Relaxed structures from a DFT study of Mo(CH3NCH2)(N(CH3)2) adsorbed on Si-terminated Mo3Si(110)

They can include metastable forms and reference structures, such as a clean host or a free molecule. Learned potentials proposed many of the starting structures, and made any amorphous part.

A slab (C4H11Mo49N2Si24), relaxed in rev-vdW-DF2 with the first 32 atoms held:
90
Lattice="11.9807 0 0 -3.9936 11.2955 0 0 0 25" pbc="T T F"
Si 5.99 0 6
Si 9.984 1.412 6
Si 1.997 2.824 6
Si 5.99 4.236 6
Si -1.997 5.648 6
Si 1.997 7.06 6
Si 5.99 8.472 6
Si -1.997 9.884 6
Mo 0.499 0.706 6.865
Mo 3.494 0.706 6.865
Mo -0.499 3.53 6.865
Mo 8.486 3.53 6.865
Mo 4.493 6.354 6.865
Mo 7.488 6.354 6.865
Mo 0.499 9.178 6.865
Mo 3.494 9.178 6.865
Mo 7.987 0.706 7.729
Mo 5.99 2.118 7.729
Mo 3.994 3.53 7.729
Mo 1.997 4.942 7.729
Mo 0 6.354 7.729
Mo -1.997 7.766 7.729
Mo 7.987 9.178 7.729
Mo 5.99 10.589 7.729
Mo 1.498 2.118 8.594
Mo 10.483 2.118 8.594
Mo 6.489 4.942 8.594
Mo 9.485 4.942 8.594
Mo 2.496 7.766 8.594
Mo 5.491 7.766 8.594
Mo -1.498 10.589 8.594
Mo 1.498 10.589 8.594
Si 0.013 0.017 9.436
Si 3.982 1.409 9.445
Si 0 4.23 9.428
Si 4.006 5.663 9.439
Si 7.982 7.055 9.429
Si 0.002 8.473 9.447
Si 3.994 9.87 9.444
Si 8.006 2.848 9.451
Mo 9.417 0.661 10.337
Mo 6.519 0.752 10.254
Mo 5.471 3.453 10.345
Mo 2.564 3.618 10.31
Mo 1.44 6.268 10.329
Mo -2.556 9.096 10.327
Mo 6.553 9.268 10.303
Mo -1.446 6.425 10.361
Mo 10.043 3.536 11.122
Mo 7.987 4.985 11.124
Mo 2.008 0.699 11.165
Mo 0.024 2.124 11.156
Mo 5.995 6.365 11.16
Mo 3.986 7.765 11.165
Mo 1.988 9.166 11.169
Mo -0.007 10.576 11.17
Mo 4.492 2.078 12.09
Mo 7.557 2.238 12.091
Mo 0.465 4.869 12.103
Mo 3.564 5.006 12.109
Mo 8.426 7.716 12.096
Mo -0.468 7.811 12.13
Mo 4.447 10.573 12.074
Mo 7.525 10.681 12.097
Si 6.05 0.088 12.684
Si 2.08 2.893 12.679
Si 1.955 6.987 12.702
Si 6.024 8.581 12.669
Si -2.054 9.821 12.701
Si 10.022 1.423 12.808
Si 5.963 4.253 12.844
Si 9.973 5.648 12.768
Mo 8.545 3.633 13.723
H -0.348 3.33 14.448
H 6.806 6.634 14.431
N 6.76 4.528 14.516
N 9.914 2.092 14.572
H 8.423 0.671 15.09
C -0.834 2.653 15.162
C 6.745 5.836 15.184
H 6.419 2.536 15.254
C 7.101 3.392 15.32
H -0.125 1.844 15.418
C 9.33 1.116 15.519
H 10.056 0.31 15.731
H 5.809 5.951 15.756
H 7.601 5.925 15.87
H -1.076 3.212 16.081
H 7.386 3.656 16.347
H 9.071 1.624 16.461

A slab (C4H11Mo49N2Si24), relaxed in rev-vdW-DF2 with the first 32 atoms held:
90
Lattice="11.9807 0 0 -3.9936 11.2955 0 0 0 25" pbc="T T F"
Si 5.99 0 6
Si 9.984 1.412 6
Si 1.997 2.824 6
Si 5.99 4.236 6
Si -1.997 5.648 6
Si 1.997 7.06 6
Si 5.99 8.472 6
Si -1.997 9.884 6
Mo 0.499 0.706 6.865
Mo 3.494 0.706 6.865
Mo -0.499 3.53 6.865
Mo 8.486 3.53 6.865
Mo 4.493 6.354 6.865
Mo 7.488 6.354 6.865
Mo 0.499 9.178 6.865
Mo 3.494 9.178 6.865
Mo 7.987 0.706 7.729
Mo 5.99 2.118 7.729
Mo 3.994 3.53 7.729
Mo 1.997 4.942 7.729
Mo 0 6.354 7.729
Mo -1.997 7.766 7.729
Mo 7.987 9.178 7.729
Mo 5.99 10.589 7.729
Mo 1.498 2.118 8.594
Mo 10.483 2.118 8.594
Mo 6.489 4.942 8.594
Mo 9.485 4.942 8.594
Mo 2.496 7.766 8.594
Mo 5.491 7.766 8.594
Mo -1.498 10.589 8.594
Mo 1.498 10.589 8.594
Si 0 0.001 9.437
Si 3.992 1.415 9.438
Si 7.989 2.827 9.414
Si -0.014 4.23 9.433
Si 4.008 5.656 9.437
Si 7.984 7.056 9.448
Si 0.007 8.474 9.44
Si 3.989 9.864 9.44
Mo 9.417 0.624 10.303
Mo 6.548 0.789 10.312
Mo 2.551 3.62 10.317
Mo 1.437 6.27 10.309
Mo -2.537 9.102 10.301
Mo 5.443 3.46 10.353
Mo -1.485 6.442 10.357
Mo 6.566 9.217 10.364
Mo 9.979 3.493 11.123
Mo 7.991 4.92 11.09
Mo 2.009 0.719 11.15
Mo 0.009 2.124 11.153
Mo 5.986 6.35 11.174
Mo 3.975 7.746 11.158
Mo 1.998 9.185 11.155
Mo 0.003 10.598 11.159
Mo 7.571 10.701 12.026
Mo 4.436 2.046 12.097
Mo 7.551 2.175 12.093
Mo 0.448 4.878 12.099
Mo 3.529 5.003 12.102
Mo -0.453 7.86 12.083
Mo 4.443 10.541 12.08
Mo 8.379 7.63 12.198
Si 6.037 0.071 12.689
Si 9.944 1.341 12.689
Si 2.038 2.895 12.694
Si -1.939 5.63 12.733
Si 1.929 6.993 12.687
Si -2.064 9.813 12.69
Si 5.949 4.181 12.755
Si 5.892 8.529 12.776
Mo 7.829 5.463 13.809
N 7.816 7.492 14.339
C 6.483 8.106 14.558
H 10.562 3.804 14.908
H 5.796 7.43 15.104
H 6.587 9.038 15.144
N 8.598 4.422 15.246
H -2.254 7.371 15.257
C 8.745 7.829 15.433
H -3.104 8.924 15.484
C 9.781 3.721 15.677
H 6.6 4.937 15.735
H 9.567 2.648 15.845
C 7.466 4.364 16.159
H 7.097 3.332 16.306
H 8.343 7.479 16.403
H 10.164 4.144 16.625
H 7.703 4.823 17.137

A slab (C4H11Mo49N2Si24), relaxed in rev-vdW-DF2 with the first 32 atoms held:
90
Lattice="11.9807 0 0 -3.9936 11.2955 0 0 0 25" pbc="T T F"
Si 5.99 0 6
Si 9.984 1.412 6
Si 1.997 2.824 6
Si 5.99 4.236 6
Si -1.997 5.648 6
Si 1.997 7.06 6
Si 5.99 8.472 6
Si -1.997 9.884 6
Mo 0.499 0.706 6.865
Mo 3.494 0.706 6.865
Mo -0.499 3.53 6.865
Mo 8.486 3.53 6.865
Mo 4.493 6.354 6.865
Mo 7.488 6.354 6.865
Mo 0.499 9.178 6.865
Mo 3.494 9.178 6.865
Mo 7.987 0.706 7.729
Mo 5.99 2.118 7.729
Mo 3.994 3.53 7.729
Mo 1.997 4.942 7.729
Mo 0 6.354 7.729
Mo -1.997 7.766 7.729
Mo 7.987 9.178 7.729
Mo 5.99 10.589 7.729
Mo 1.498 2.118 8.594
Mo 10.483 2.118 8.594
Mo 6.489 4.942 8.594
Mo 9.485 4.942 8.594
Mo 2.496 7.766 8.594
Mo 5.491 7.766 8.594
Mo -1.498 10.589 8.594
Mo 1.498 10.589 8.594
Si 0.011 0.003 9.441
Si 3.991 1.409 9.438
Si 7.992 2.846 9.437
Si -0.011 4.228 9.436
Si 3.995 5.658 9.423
Si 7.991 7.053 9.447
Si 0.006 8.491 9.436
Si 3.993 9.867 9.437
Mo 9.426 0.624 10.304
Mo 6.551 0.789 10.312
Mo 2.556 3.617 10.316
Mo 1.438 6.268 10.313
Mo -1.467 6.457 10.312
Mo -2.554 9.083 10.326
Mo 6.58 9.22 10.338
Mo 5.441 3.464 10.352
Mo 5.976 6.352 11.099
Mo 3.978 7.761 11.143
Mo 2.005 0.712 11.165
Mo 0.01 2.126 11.156
Mo 9.984 3.525 11.154
Mo 7.997 4.954 11.181
Mo 1.997 9.186 11.159
Mo 0.002 10.596 11.159
Mo 4.444 2.04 12.095
Mo 7.538 2.178 12.087
Mo 0.479 4.871 12.105
Mo 3.542 5.016 12.103
Mo -0.446 7.85 12.084
Mo 4.442 10.547 12.09
Mo 7.558 10.673 12.069
Mo 8.381 7.565 12.304
Si 6.039 0.067 12.693
Si 9.947 1.349 12.679
Si 2.054 2.89 12.699
Si -1.876 5.691 12.661
Si 1.951 7.002 12.682
Si 5.97 8.587 12.699
Si -2.053 9.794 12.687
Si 5.975 4.168 12.761
Mo 6.239 6.396 13.908
N 8.096 7.24 14.469
H 8.685 5.165 14.615
H 4.16 8.801 14.856
C 8.026 5.941 15.02
H 7.688 9.244 15.026
N 4.859 6.85 15.184
H 2.917 7.641 15.418
C 8.141 8.338 15.446
C 3.978 7.946 15.519
H 5.305 4.836 15.708
H -2.784 8.555 15.686
H 3.593 5.294 15.891
C 4.629 5.659 16.009
H 7.889 5.903 16.111
H 7.61 8.056 16.372
H 4.141 8.258 16.567
H 4.825 5.883 17.073

A slab (C4H11Mo49N2Si24), relaxed in rev-vdW-DF2 with the first 32 atoms held:
90
Lattice="11.9807 0 0 -3.9936 11.2955 0 0 0 25" pbc="T T F"
Si 5.99 0 6
Si 9.984 1.412 6
Si 1.997 2.824 6
Si 5.99 4.236 6
Si -1.997 5.648 6
Si 1.997 7.06 6
Si 5.99 8.472 6
Si -1.997 9.884 6
Mo 0.499 0.706 6.865
Mo 3.494 0.706 6.865
Mo -0.499 3.53 6.865
Mo 8.486 3.53 6.865
Mo 4.493 6.354 6.865
Mo 7.488 6.354 6.865
Mo 0.499 9.178 6.865
Mo 3.494 9.178 6.865
Mo 7.987 0.706 7.729
Mo 5.99 2.118 7.729
Mo 3.994 3.53 7.729
Mo 1.997 4.942 7.729
Mo 0 6.354 7.729
Mo -1.997 7.766 7.729
Mo 7.987 9.178 7.729
Mo 5.99 10.589 7.729
Mo 1.498 2.118 8.594
Mo 10.483 2.118 8.594
Mo 6.489 4.942 8.594
Mo 9.485 4.942 8.594
Mo 2.496 7.766 8.594
Mo 5.491 7.766 8.594
Mo -1.498 10.589 8.594
Mo 1.498 10.589 8.594
Si 0.001 0.021 9.437
Si 3.989 1.404 9.44
Si 7.977 2.825 9.436
Si 0.007 4.235 9.44
Si 4 5.658 9.439
Si 7.986 7.036 9.442
Si 0.015 8.474 9.441
Si 3.977 9.877 9.441
Mo 9.4 0.657 10.324
Mo 6.546 0.8 10.333
Mo 5.458 3.43 10.325
Mo 2.53 3.633 10.319
Mo 1.439 6.259 10.335
Mo -1.419 6.397 10.332
Mo -2.551 9.095 10.302
Mo 6.544 9.262 10.3
Mo 2.002 0.693 11.15
Mo 9.986 3.522 11.089
Mo 0.023 2.131 11.159
Mo 7.968 4.921 11.167
Mo 5.99 6.364 11.152
Mo 3.981 7.762 11.157
Mo 1.996 9.177 11.174
Mo 0.014 10.593 11.157
Mo 4.46 2.036 12.101
Mo 3.526 5.024 12.101
Mo 8.427 7.74 12.087
Mo -0.442 7.843 12.073
Mo 4.434 10.513 12.079
Mo 7.549 10.626 12.082
Mo 7.597 2.347 12.277
Mo 0.389 4.744 12.278
Si 6.069 0.101 12.703
Si 10.014 1.256 12.683
Si 2.095 2.861 12.673
Si 5.883 4.205 12.69
Si 9.92 5.801 12.7
Si 1.923 6.966 12.702
Si 6.019 8.538 12.679
Si -2.028 9.819 12.682
Mo 10.019 3.539 13.732
N 8.152 2.76 14.42
N -0.201 4.416 14.505
H 7.611 4.842 14.527
H -0.762 2.357 14.908
C 8.28 4.074 14.933
H -0.487 6.471 14.921
H 8.409 0.744 15.026
H 0.952 2.662 14.983
C -0.002 3.166 15.225
C 8.067 1.702 15.437
C -0.122 5.566 15.421
H 0.927 5.74 15.72
H 7.016 1.588 15.755
H 8.418 4.135 16.024
H 8.675 1.962 16.322
H -0.116 3.288 16.314
H -0.73 5.387 16.326

A slab (C4H11Mo49N2Si24), relaxed in rev-vdW-DF2 with the first 32 atoms held:
90
Lattice="11.9807 0 0 -3.9936 11.2955 0 0 0 25" pbc="T T F"
Si 5.99 0 6
Si 9.984 1.412 6
Si 1.997 2.824 6
Si 5.99 4.236 6
Si -1.997 5.648 6
Si 1.997 7.06 6
Si 5.99 8.472 6
Si -1.997 9.884 6
Mo 0.499 0.706 6.865
Mo 3.494 0.706 6.865
Mo -0.499 3.53 6.865
Mo 8.486 3.53 6.865
Mo 4.493 6.354 6.865
Mo 7.488 6.354 6.865
Mo 0.499 9.178 6.865
Mo 3.494 9.178 6.865
Mo 7.987 0.706 7.729
Mo 5.99 2.118 7.729
Mo 3.994 3.53 7.729
Mo 1.997 4.942 7.729
Mo 0 6.354 7.729
Mo -1.997 7.766 7.729
Mo 7.987 9.178 7.729
Mo 5.99 10.589 7.729
Mo 1.498 2.118 8.594
Mo 10.483 2.118 8.594
Mo 6.489 4.942 8.594
Mo 9.485 4.942 8.594
Mo 2.496 7.766 8.594
Mo 5.491 7.766 8.594
Mo -1.498 10.589 8.594
Mo 1.498 10.589 8.594
Si 0.012 0.017 9.437
Si 3.981 1.406 9.444
Si -0.006 4.227 9.432
Si 4.003 5.661 9.434
Si 7.984 7.055 9.426
Si 0.003 8.473 9.445
Si 3.996 9.88 9.449
Si 7.999 2.846 9.453
Mo 6.527 0.762 10.264
Mo 5.466 3.447 10.333
Mo 2.561 3.616 10.31
Mo 1.442 6.269 10.325
Mo -2.55 9.089 10.323
Mo 6.555 9.258 10.299
Mo 9.427 0.664 10.36
Mo -1.447 6.423 10.357
Mo 10.008 3.545 11.126
Mo 7.962 4.997 11.115
Mo 1.996 0.702 11.162
Mo 0.006 2.136 11.151
Mo 5.984 6.373 11.152
Mo 3.981 7.77 11.161
Mo 1.984 9.169 11.166
Mo -0.007 10.583 11.168
Mo 4.49 2.072 12.083
Mo 7.613 2.235 12.12
Mo 0.469 4.868 12.098
Mo 3.564 5.002 12.101
Mo 8.43 7.703 12.102
Mo -0.457 7.825 12.123
Mo 4.439 10.541 12.061
Mo 7.529 10.656 12.066
Si 6.059 0.093 12.684
Si 2.066 2.887 12.686
Si 1.956 6.981 12.7
Si 6.027 8.566 12.675
Si -2.053 9.821 12.696
Si 5.973 4.248 12.803
Si -1.969 5.67 12.757
Si 9.995 1.368 12.875
Mo 8.572 3.816 13.73
H 7.034 6.498 14.465
N 6.668 4.413 14.574
C 10.388 1.772 14.744
H -0.493 1.776 14.876
N 9.835 3.092 15.03
H 6.081 2.433 15.074
C 6.656 5.76 15.184
H 9.965 0.996 15.41
C 6.109 3.43 15.533
H 5.625 6.04 15.468
H -0.362 3.991 15.722
H 5.082 3.719 15.817
C 10.565 3.85 16.034
H 7.287 5.774 16.087
H 10.111 4.843 16.176
H 6.738 3.396 16.437
H 10.56 3.316 17.002
